Relaxed structures: Pm-3m MgAg(100) on F-43m SiC(110)

6 cells of MgAg(100) on 5 of SiC(110), with [012] along [1-11]; the film is strained by +4.7% and −1.3% in the plane and −1.8% along its normal. The learned potential PET-MAD placed the film on the substrate, for up to three pairs of terminations. DFT then relaxed up to 6 Å on each side of the interface, with the rest of the substrate held and the rest of the film rigid, and the same atoms of each slab alone.

The interface (24 Ag, 60 C, 24 Mg and 60 Si atoms), relaxed in r2SCAN+rVV10:
168
Lattice="-6.1523 4.3503 0 -3.0762 -8.7007 0 0 0 43.2" pbc="T T F"
C -3.079 -7.572 6.589
C -6.155 -3.221 6.589
C -3.079 -3.221 6.589
C -6.155 1.129 6.589
C -3.079 1.129 6.589
Si -4.618 -6.748 6.826
Si -7.694 -2.398 6.826
Si -4.618 -2.398 6.826
Si -1.542 -2.398 6.826
Si -4.618 1.952 6.826
Si -3.077 -8.698 8.058
C -7.692 -5.41 8.096
C -4.616 -5.41 8.096
Si -6.153 -4.348 8.058
Si -3.077 -4.348 8.058
C -7.692 -1.059 8.096
C -4.616 -1.059 8.096
C -1.54 -1.059 8.096
Si -6.153 0.003 8.058
Si -3.077 0.003 8.058
C -3.078 -7.616 9.64
C -6.154 -3.266 9.64
C -3.078 -3.266 9.64
C -6.154 1.084 9.64
C -3.078 1.085 9.64
Si -4.616 -6.528 9.666
Si -7.692 -2.178 9.666
Si -4.616 -2.178 9.666
Si -1.539 -2.178 9.666
Si -4.616 2.173 9.666
Si -3.077 -8.698 11.181
C -7.692 -5.434 11.185
C -4.616 -5.434 11.185
Si -6.153 -4.348 11.181
Si -3.077 -4.348 11.181
C -7.692 -1.084 11.185
C -4.616 -1.084 11.185
C -1.54 -1.084 11.185
Si -6.153 0.002 11.181
Si -3.077 0.002 11.181
C -3.076 -7.613 12.719
Si -4.614 -6.526 12.719
C -6.152 -3.263 12.719
C -3.076 -3.263 12.719
Si -7.69 -2.175 12.719
Si -4.614 -2.175 12.719
Si -1.538 -2.175 12.719
C -6.152 1.088 12.719
C -3.076 1.088 12.719
Si -4.614 2.175 12.719
C -4.614 -5.438 14.257
Si -6.152 -4.35 14.257
Si -3.076 -4.35 14.257
C -7.69 -1.088 14.257
C -4.614 -1.088 14.257
C -1.538 -1.088 14.257
Si -6.152 0 14.257
Si -3.076 0 14.257
Si 0 0 14.257
C -4.614 3.263 14.257
C -3.076 -7.613 15.796
Si -4.614 -6.526 15.796
C -6.152 -3.263 15.796
C -3.076 -3.263 15.796
Si -7.69 -2.175 15.796
Si -4.614 -2.175 15.796
Si -1.538 -2.175 15.796
C -6.152 1.088 15.796
C -3.076 1.088 15.796
Si -4.614 2.175 15.796
C -4.614 -5.438 17.334
Si -6.152 -4.35 17.334
Si -3.076 -4.35 17.334
C -7.69 -1.088 17.334
C -4.614 -1.088 17.334
C -1.538 -1.088 17.334
Si -6.152 0 17.334
Si -3.076 0 17.334
Si 0 0 17.334
C -4.614 3.263 17.334
C -3.074 -7.618 18.885
Si -4.614 -6.532 18.869
C -6.153 -3.258 18.864
C -3.079 -3.257 18.86
Si -7.694 -2.172 18.87
Si -4.611 -2.17 18.877
Si -1.538 -2.173 18.87
C -6.153 1.089 18.872
C -3.077 1.087 18.878
Si -4.616 2.175 18.885
C -4.617 -5.443 20.4
Si -6.154 -4.357 20.381
Si -3.079 -4.348 20.388
C -7.698 -1.083 20.397
C -4.612 -1.081 20.42
C -1.536 -1.092 20.405
Si -6.148 -0.001 20.409
Si -3.073 -0.002 20.423
Si -0.006 -0.009 20.434
C -4.613 3.257 20.448
Si -4.622 -6.531 21.95
C -6.164 -3.204 21.894
C -3.079 -3.24 21.905
Si -7.722 -2.165 21.946
Si -1.525 -2.188 21.947
C -3.09 -7.613 21.992
Si -4.609 -2.155 21.977
C -6.137 1.079 21.954
C -3.078 1.073 21.989
Si -4.61 2.164 22.018
Si -6.161 -4.423 23.237
C -4.648 -5.369 23.436
Si -3.064 -4.415 23.366
C -7.728 -1.104 23.429
Si -6.204 -0.098 23.44
C -1.509 -1.152 23.462
Si -3.054 -0.146 23.505
Si -0.033 -0.055 23.531
C -7.654 -5.384 23.574
C -4.631 -1.164 23.57
Mg -5.732 -6.637 24.846
Mg -4.189 -2.877 25.175
Mg -0.953 -2.328 25.172
Mg -8.262 -1.684 25.416
Mg -4.919 -0.109 25.637
Mg -7.495 -4.605 25.789
Ag -3.838 -8.134 26.187
Ag -4.556 -5.373 27.125
Ag -5.965 -2.473 27.167
Ag -2.848 -1.133 27.205
Ag -7.463 0.29 27.272
Ag -4.038 1.805 27.31
Mg -6.511 2.682 28.418
Mg -8.335 -1.943 28.575
Mg -3.624 -3.272 28.67
Mg -5.13 -0.353 28.733
Mg -6.691 -4.647 28.782
Mg -1.925 1.046 28.757
Ag -4.357 -5.432 30.309
Ag -8.972 -3.982 30.309
Ag -5.895 -2.531 30.309
Ag -2.819 -1.081 30.309
Ag -7.434 0.369 30.309
Ag -4.357 1.819 30.309
Mg -6.665 -4.707 31.922
Mg -3.588 -3.257 31.922
Mg -8.203 -1.806 31.922
Mg -5.126 -0.356 31.922
Mg -2.05 1.094 31.922
Mg -6.665 2.544 31.922
Ag -4.358 -5.432 33.505
Ag -8.972 -3.982 33.505
Ag -5.896 -2.532 33.505
Ag -2.82 -1.081 33.505
Ag -7.434 0.369 33.505
Ag -4.358 1.819 33.505
Mg -6.667 -4.707 35.142
Mg -3.59 -3.257 35.142
Mg -8.205 -1.807 35.142
Mg -5.128 -0.357 35.142
Mg -2.052 1.093 35.142
Mg -6.667 2.543 35.142
Ag -4.361 -5.431 36.632
Ag -8.975 -3.981 36.632
Ag -5.899 -2.531 36.632
Ag -2.823 -1.081 36.632
Ag -7.437 0.369 36.632
Ag -4.361 1.819 36.632

The strained slab of Pm-3m MgAg(100) alone (24 Ag and 24 Mg atoms), relaxed in r2SCAN+rVV10:
48
Lattice="-6.1523 4.3503 0 -3.0762 -8.7007 0 0 0 25.6" pbc="T T F"
Mg -6.625 -4.708 7.285
Mg -3.551 -3.259 7.282
Mg -8.164 -1.814 7.284
Mg -5.089 -0.358 7.283
Mg -2.016 1.094 7.286
Mg -6.632 2.539 7.282
Ag -4.314 -5.433 8.78
Ag -8.937 -3.989 8.778
Ag -5.854 -2.533 8.779
Ag -2.782 -1.084 8.778
Ag -7.398 0.362 8.777
Ag -4.326 1.82 8.779
Mg -6.626 -4.709 10.404
Mg -3.55 -3.259 10.405
Mg -8.164 -1.812 10.404
Mg -5.089 -0.358 10.405
Mg -2.015 1.091 10.404
Mg -6.629 2.539 10.405
Ag -4.321 -5.435 12.006
Ag -8.935 -3.985 12.006
Ag -5.859 -2.535 12.006
Ag -2.782 -1.085 12.006
Ag -7.397 0.365 12.006
Ag -4.321 1.816 12.006
Mg -6.628 -4.71 13.619
Mg -3.551 -3.26 13.619
Mg -8.166 -1.81 13.619
Mg -5.09 -0.36 13.619
Mg -2.013 1.091 13.619
Mg -6.628 2.541 13.619
Ag -4.321 -5.435 15.202
Ag -8.935 -3.985 15.202
Ag -5.859 -2.535 15.202
Ag -2.783 -1.085 15.202
Ag -7.397 0.365 15.202
Ag -4.321 1.815 15.202
Mg -6.63 -4.711 16.839
Mg -3.554 -3.261 16.839
Mg -8.168 -1.81 16.839
Mg -5.092 -0.36 16.839
Mg -2.015 1.09 16.839
Mg -6.63 2.54 16.839
Ag -4.324 -5.435 18.329
Ag -8.938 -3.985 18.329
Ag -5.862 -2.534 18.329
Ag -2.786 -1.084 18.329
Ag -7.4 0.366 18.329
Ag -4.324 1.816 18.329

The interface (24 Ag, 60 C, 24 Mg and 60 Si atoms), relaxed in r2SCAN+rVV10:
168
Lattice="-6.1523 4.3503 0 -3.0762 -8.7007 0 0 0 43.2" pbc="T T F"
C -3.079 -7.572 6.712
C -6.155 -3.221 6.712
C -3.079 -3.221 6.712
C -6.155 1.129 6.712
C -3.079 1.129 6.712
Si -4.618 -6.748 6.949
Si -7.694 -2.398 6.949
Si -4.618 -2.398 6.949
Si -1.542 -2.398 6.949
Si -4.618 1.952 6.949
Si -3.077 -8.698 8.181
C -7.692 -5.41 8.219
C -4.616 -5.41 8.219
Si -6.153 -4.348 8.181
Si -3.077 -4.348 8.181
C -7.692 -1.059 8.219
C -4.616 -1.059 8.219
C -1.54 -1.059 8.219
Si -6.153 0.003 8.181
Si -3.077 0.003 8.181
C -3.078 -7.616 9.763
Si -4.616 -6.528 9.79
C -6.154 -3.266 9.763
C -3.078 -3.266 9.763
Si -7.692 -2.178 9.79
Si -4.616 -2.178 9.79
Si -1.539 -2.178 9.79
C -6.154 1.084 9.763
C -3.078 1.085 9.763
Si -4.616 2.173 9.79
Si -3.077 -8.698 11.304
C -7.692 -5.434 11.308
C -4.616 -5.434 11.308
Si -6.153 -4.348 11.304
Si -3.077 -4.348 11.304
C -7.692 -1.084 11.308
C -4.616 -1.084 11.308
C -1.54 -1.084 11.308
Si -6.153 0.002 11.304
Si -3.077 0.002 11.304
C -3.076 -7.613 12.843
Si -4.614 -6.526 12.843
C -6.152 -3.263 12.843
C -3.076 -3.263 12.843
Si -7.69 -2.175 12.843
Si -4.614 -2.175 12.843
Si -1.538 -2.175 12.843
C -6.152 1.088 12.843
C -3.076 1.088 12.843
Si -4.614 2.175 12.843
C -4.614 -5.438 14.381
Si -6.152 -4.35 14.381
Si -3.076 -4.35 14.381
C -7.69 -1.088 14.381
C -4.614 -1.088 14.381
C -1.538 -1.088 14.381
Si -6.152 0 14.381
Si -3.076 0 14.381
Si 0 0 14.381
C -4.614 3.263 14.381
C -3.076 -7.613 15.919
Si -4.614 -6.526 15.919
C -6.152 -3.263 15.919
C -3.076 -3.263 15.919
Si -7.69 -2.175 15.919
Si -4.614 -2.175 15.919
Si -1.538 -2.175 15.919
C -6.152 1.088 15.919
C -3.076 1.088 15.919
Si -4.614 2.175 15.919
C -4.614 -5.438 17.457
Si -6.152 -4.35 17.457
Si -3.076 -4.35 17.457
C -7.69 -1.088 17.457
C -4.614 -1.088 17.457
C -1.538 -1.088 17.457
Si -6.152 0 17.457
Si -3.076 0 17.457
Si 0 0 17.457
C -4.614 3.263 17.457
C -3.079 -7.611 18.997
Si -4.615 -6.525 18.999
C -6.152 -3.261 18.996
C -3.076 -3.263 18.998
Si -7.692 -2.176 18.998
Si -4.614 -2.176 18.999
Si -1.538 -2.175 18.995
C -6.153 1.086 18.995
C -3.08 1.091 18.993
Si -4.618 2.178 18.993
Si -3.074 -8.698 20.538
C -7.689 -5.432 20.521
C -4.618 -5.441 20.541
Si -6.153 -4.353 20.53
Si -3.08 -4.361 20.534
C -7.693 -1.095 20.538
C -4.617 -1.096 20.546
C -1.544 -1.081 20.528
Si -6.156 -0.009 20.531
Si -3.083 -0.004 20.52
C -6.157 1.127 22.037
C -3.083 -7.6 22.084
Si -4.611 -6.523 22.099
C -6.157 -3.265 22.079
C -3.083 -3.268 22.073
Si -7.686 -2.174 22.104
Si -4.621 -2.195 22.108
Si -1.55 -2.188 22.061
C -3.078 1.118 22.067
Si -4.628 2.194 22.072
Si -3.069 -0.143 23.414
Si -6.142 0.02 23.542
C -4.607 -5.428 23.61
Si -6.202 -4.421 23.561
Si -3.047 -4.433 23.57
C -1.564 -1.134 23.593
C -7.639 -1.039 23.584
C -4.644 -1.026 23.558
Si -0.039 -0.07 23.596
C -4.655 3.291 23.552
Ag -3.937 -7.089 25.288
Ag -2.148 -2.777 25.315
Ag -6.443 -2.103 25.289
Ag -5.34 2.113 25.318
Ag -3.897 -0.324 25.737
Ag -5.016 -4.531 25.753
Mg -7.71 -3.967 26.665
Mg -2.65 -5.213 26.866
Mg -1.309 -0.768 26.875
Mg -3.059 1.954 27.006
Mg -6.122 0.404 27.122
Mg -4.417 -2.458 27.202
Ag -3.654 -7.378 28.519
Ag -6.841 -1.811 28.531
Ag -5.284 2.728 28.52
Ag -5.256 -4.644 28.611
Ag -2.098 -3.03 28.591
Ag -3.624 -0.227 28.601
Mg -2.92 -5.29 30.196
Mg -7.534 -3.84 30.196
Mg -4.458 -2.39 30.196
Mg -1.382 -0.94 30.196
Mg -5.996 0.51 30.196
Mg -2.92 1.96 30.196
Ag -3.689 -7.466 31.808
Ag -5.227 -4.565 31.808
Ag -2.151 -3.115 31.808
Ag -6.765 -1.665 31.808
Ag -3.689 -0.215 31.808
Ag -5.227 2.685 31.808
Mg -2.919 -5.292 33.373
Mg -7.534 -3.842 33.373
Mg -4.457 -2.391 33.373
Mg -1.381 -0.941 33.373
Mg -5.995 0.509 33.373
Mg -2.919 1.959 33.373
Ag -3.689 -7.465 35.015
Ag -5.227 -4.565 35.015
Ag -2.151 -3.115 35.015
Ag -6.765 -1.665 35.015
Ag -3.689 -0.215 35.015
Ag -5.227 2.686 35.015
Mg -2.922 -5.29 36.527
Mg -7.536 -3.84 36.527
Mg -4.46 -2.39 36.527
Mg -1.384 -0.94 36.527
Mg -5.998 0.51 36.527
Mg -2.922 1.96 36.527

The strained slab of Pm-3m MgAg(100) alone (24 Ag and 24 Mg atoms), relaxed in r2SCAN+rVV10:
48
Lattice="-6.1523 4.3503 0 -3.0762 -8.7007 0 0 0 25.6" pbc="T T F"
Ag -3.715 -7.476 7.28
Ag -5.253 -4.576 7.28
Ag -2.177 -3.126 7.28
Ag -6.791 -1.675 7.28
Ag -3.715 -0.225 7.28
Ag -5.253 2.675 7.28
Mg -2.945 -5.302 8.77
Mg -7.559 -3.852 8.77
Mg -4.483 -2.402 8.77
Mg -1.407 -0.952 8.77
Mg -6.021 0.498 8.77
Mg -2.945 1.948 8.77
Ag -3.713 -7.477 10.406
Ag -5.252 -4.577 10.406
Ag -2.175 -3.127 10.406
Ag -6.79 -1.676 10.406
Ag -3.713 -0.226 10.406
Ag -5.251 2.674 10.406
Mg -2.943 -5.302 11.989
Mg -7.557 -3.852 11.989
Mg -4.481 -2.402 11.989
Mg -1.405 -0.952 11.989
Mg -6.019 0.498 11.989
Mg -2.943 1.948 11.989
Ag -3.712 -7.477 13.601
Ag -5.25 -4.577 13.601
Ag -2.174 -3.127 13.601
Ag -6.788 -1.677 13.601
Ag -3.712 -0.227 13.601
Ag -5.25 2.673 13.601
Mg -2.942 -5.304 15.166
Mg -7.557 -3.853 15.166
Mg -4.481 -2.403 15.166
Mg -1.404 -0.953 15.166
Mg -6.019 0.497 15.166
Mg -2.942 1.947 15.166
Ag -3.712 -7.477 16.808
Ag -5.25 -4.577 16.808
Ag -2.174 -3.127 16.808
Ag -6.788 -1.677 16.808
Ag -3.712 -0.227 16.808
Ag -5.25 2.674 16.808
Mg -2.945 -5.302 18.32
Mg -7.56 -3.852 18.32
Mg -4.484 -2.402 18.32
Mg -1.407 -0.952 18.32
Mg -6.022 0.498 18.32
Mg -2.945 1.948 18.32
